Relaxed structures: Cmce BaSiN2(010) on P31c Si3N4(10-10)

1 cell of BaSiN2(010) on 1 of Si3N4(10-10), with [100] along [0001]; the film is strained by +2.2% and +0.2% in the plane and −1.1% along its normal. The learned potential PET-MAD placed the film on the substrate, for up to three pairs of terminations. DFT then relaxed up to 6 Å on each side of the interface, with the rest of the substrate held and the rest of the film rigid, and the same atoms of each slab alone.

The interface (16 Ba, 80 N and 52 Si atoms), relaxed in r2SCAN+rVV10:
148
Lattice="5.6136 0 0 0 7.7442 0 0 0 56" pbc="T T F"
Si 5.57 0.753 7.425
N 1.598 1.053 7.567
N 2.188 3.832 7.702
N 4.275 1.631 7.897
N 0.08 6.882 7.917
Si 2.639 2.337 8.049
N 2.951 6.314 8.274
Si 1.681 7.311 8.528
Si 2.659 4.718 9.017
Si 4.455 6.425 9.036
Si 4.406 1.581 9.715
N 4.346 4.861 9.713
N 2.893 2.305 9.866
N 0.167 2.429 10.204
N 1.585 7.73 10.197
N 4.462 7.704 10.211
N 1.467 4.974 10.331
Si 5.582 4.106 10.642
Si 1.6 1.611 10.728
Si 1.617 6.413 11.281
Si 4.442 7.4 11.883
N 0.223 6.506 12.302
N 3.018 6.502 12.279
N 1.53 1.687 12.45
N 5.298 3.872 12.374
N 4.337 1.158 12.755
Si 5.612 2.301 13.025
Si 5.612 5.221 13.409
Si 2.806 1.349 13.575
Si 2.806 6.173 13.959
N 1.53 5.03 14.229
N 4.337 5.559 14.534
N 2.491 0 14.61
N 3.025 2.628 14.732
N 0.218 2.664 14.711
Si 1.64 3.558 15.146
Si 4.447 2.557 15.724
Si 2.806 0.222 16.296
Si 4.447 5.501 16.267
N 4.337 1.028 16.54
N 1.644 3.872 16.845
N 4.45 3.872 16.845
N 3.025 6.324 16.824
N 0.218 6.324 16.866
N 1.53 1.028 17.151
Si 5.612 0.222 17.395
Si 1.64 5.501 17.424
Si 1.64 2.557 17.967
Si 4.447 3.558 18.545
N 0.218 2.628 18.958
N 3.025 2.664 18.979
N 5.298 0 19.081
N 1.53 5.559 19.156
N 4.337 5.03 19.461
Si 5.612 6.173 19.732
Si 5.612 1.349 20.116
Si 2.806 5.221 20.282
Si 2.806 2.301 20.665
N 1.53 1.158 20.936
N 4.362 1.725 21.255
N 2.503 3.88 21.345
N 0.21 6.512 21.415
N 3.03 6.507 21.396
Si 1.637 7.409 21.814
Si 4.422 6.424 22.418
Si 4.437 1.629 22.987
Si 2.781 4.101 23.058
N 4.277 4.967 23.365
N 3.006 2.448 23.522
N 1.659 7.717 23.482
N 4.377 7.738 23.504
N 0.135 2.307 23.867
N 1.549 4.883 23.984
Si 1.678 1.567 24.086
Si 5.494 4.678 24.614
Si 1.634 6.471 24.655
Si 4.385 7.346 25.188
N 0.085 6.311 25.389
Si 5.511 2.219 25.658
N 1.51 1.543 25.843
N 2.836 6.832 25.836
N 5.168 3.799 26.018
N 4.316 1.065 26.127
Si 2.69 0.637 26.71
Ba 0.903 5.702 27.923
Ba 3.861 3.19 28.2
N 2.516 0.597 28.46
N 1.044 3.128 28.801
N 3.81 5.731 28.815
N 5.339 0.46 29.021
Si 1.048 1.46 29.293
Si 3.894 7.387 29.311
Si 1.062 3.58 30.499
Si 3.803 5.292 30.519
N 1.19 1.865 31.033
N 5.232 4.416 31.019
N 3.715 7.006 31.049
N 2.433 4.432 31.09
Ba 0.996 6.893 31.732
Ba 3.875 1.974 31.783
Ba 1.031 3.049 33.724
Ba 3.841 5.843 33.724
N 3.84 3.095 34.388
N 1.032 5.797 34.391
N 2.437 0.572 34.498
N 5.242 0.573 34.497
Si 3.84 1.425 35.009
Si 1.033 7.466 35.012
Si 3.839 3.594 36.097
Si 1.031 5.297 36.098
N 2.433 4.442 36.608
N 5.239 4.449 36.613
N 3.84 1.924 36.718
N 1.034 6.968 36.72
Ba 1.034 1.967 37.386
Ba 3.837 6.925 37.383
Ba 3.838 3.049 39.343
Ba 1.034 5.843 39.344
N 1.033 3.095 40.007
N 3.839 5.797 40.011
N 2.436 0.573 40.117
N 5.244 0.572 40.118
Si 1.033 1.425 40.629
Si 3.839 7.466 40.632
Si 1.032 3.594 41.716
Si 3.838 5.297 41.718
N 2.432 4.449 42.232
N 5.24 4.442 42.228
N 1.033 1.924 42.338
N 3.841 6.968 42.34
Ba 3.841 1.967 43.005
Ba 1.03 6.925 43.002
Ba 1.033 3.066 44.958
Ba 3.839 5.843 44.962
N 3.839 3.088 45.632
N 1.03 5.822 45.635
N 2.437 0.58 45.712
N 5.243 0.582 45.711
Si 3.839 1.419 46.24
Si 1.032 7.489 46.242
Si 3.839 3.563 47.355
Si 1.03 5.345 47.357
N 2.433 4.451 47.795
N 5.24 4.455 47.801
N 3.837 1.886 47.953
N 1.028 7.023 47.954
Ba 1.034 2.161 48.589
Ba 3.839 6.751 48.585

The strained slab of Cmce BaSiN2(010) alone (16 Ba, 32 N and 16 Si atoms), relaxed in r2SCAN+rVV10:
64
Lattice="5.6136 0 0 0 7.7442 0 0 0 33.6" pbc="T T F"
Ba 3.834 2.878 6.644
Ba 1.027 6.004 6.644
N 1.028 3.129 7.207
N 3.835 5.752 7.206
N 2.43 0.567 7.372
N 5.237 0.569 7.372
Si 1.027 1.454 7.809
Si 3.834 7.426 7.809
Si 1.029 3.598 8.921
Si 3.836 5.283 8.921
N 2.434 4.438 9.443
N 5.24 4.442 9.443
N 1.028 1.934 9.533
N 3.835 6.946 9.533
Ba 3.836 1.961 10.219
Ba 1.029 6.918 10.222
Ba 1.028 3.039 12.163
Ba 3.837 5.833 12.163
N 3.837 3.084 12.827
N 1.028 5.787 12.83
N 2.434 0.562 12.938
N 5.239 0.563 12.936
Si 3.837 1.415 13.448
Si 1.029 7.456 13.452
Si 3.836 3.584 14.536
Si 1.028 5.287 14.537
N 2.43 4.432 15.047
N 5.236 4.44 15.052
N 3.836 1.914 15.157
N 1.031 6.958 15.159
Ba 1.031 1.957 15.825
Ba 3.833 6.915 15.822
Ba 3.835 3.039 17.783
Ba 1.03 5.833 17.783
N 1.03 3.084 18.446
N 3.835 5.787 18.45
N 2.432 0.563 18.556
N 5.24 0.562 18.557
Si 1.03 1.415 19.068
Si 3.836 7.456 19.071
Si 1.029 3.584 20.155
Si 3.835 5.287 20.157
N 2.429 4.44 20.672
N 5.237 4.432 20.667
N 1.029 1.914 20.777
N 3.837 6.958 20.779
Ba 3.838 1.957 21.444
Ba 1.026 6.915 21.442
Ba 1.03 3.055 23.397
Ba 3.836 5.834 23.401
N 3.836 3.078 24.072
N 1.027 5.812 24.074
N 2.433 0.57 24.151
N 5.239 0.572 24.15
Si 3.836 1.409 24.679
Si 1.029 7.479 24.681
Si 3.835 3.553 25.794
Si 1.026 5.335 25.796
N 2.429 4.441 26.234
N 5.237 4.445 26.241
N 3.834 1.876 26.392
N 1.025 7.013 26.393
Ba 1.031 2.151 27.028
Ba 3.836 6.741 27.024
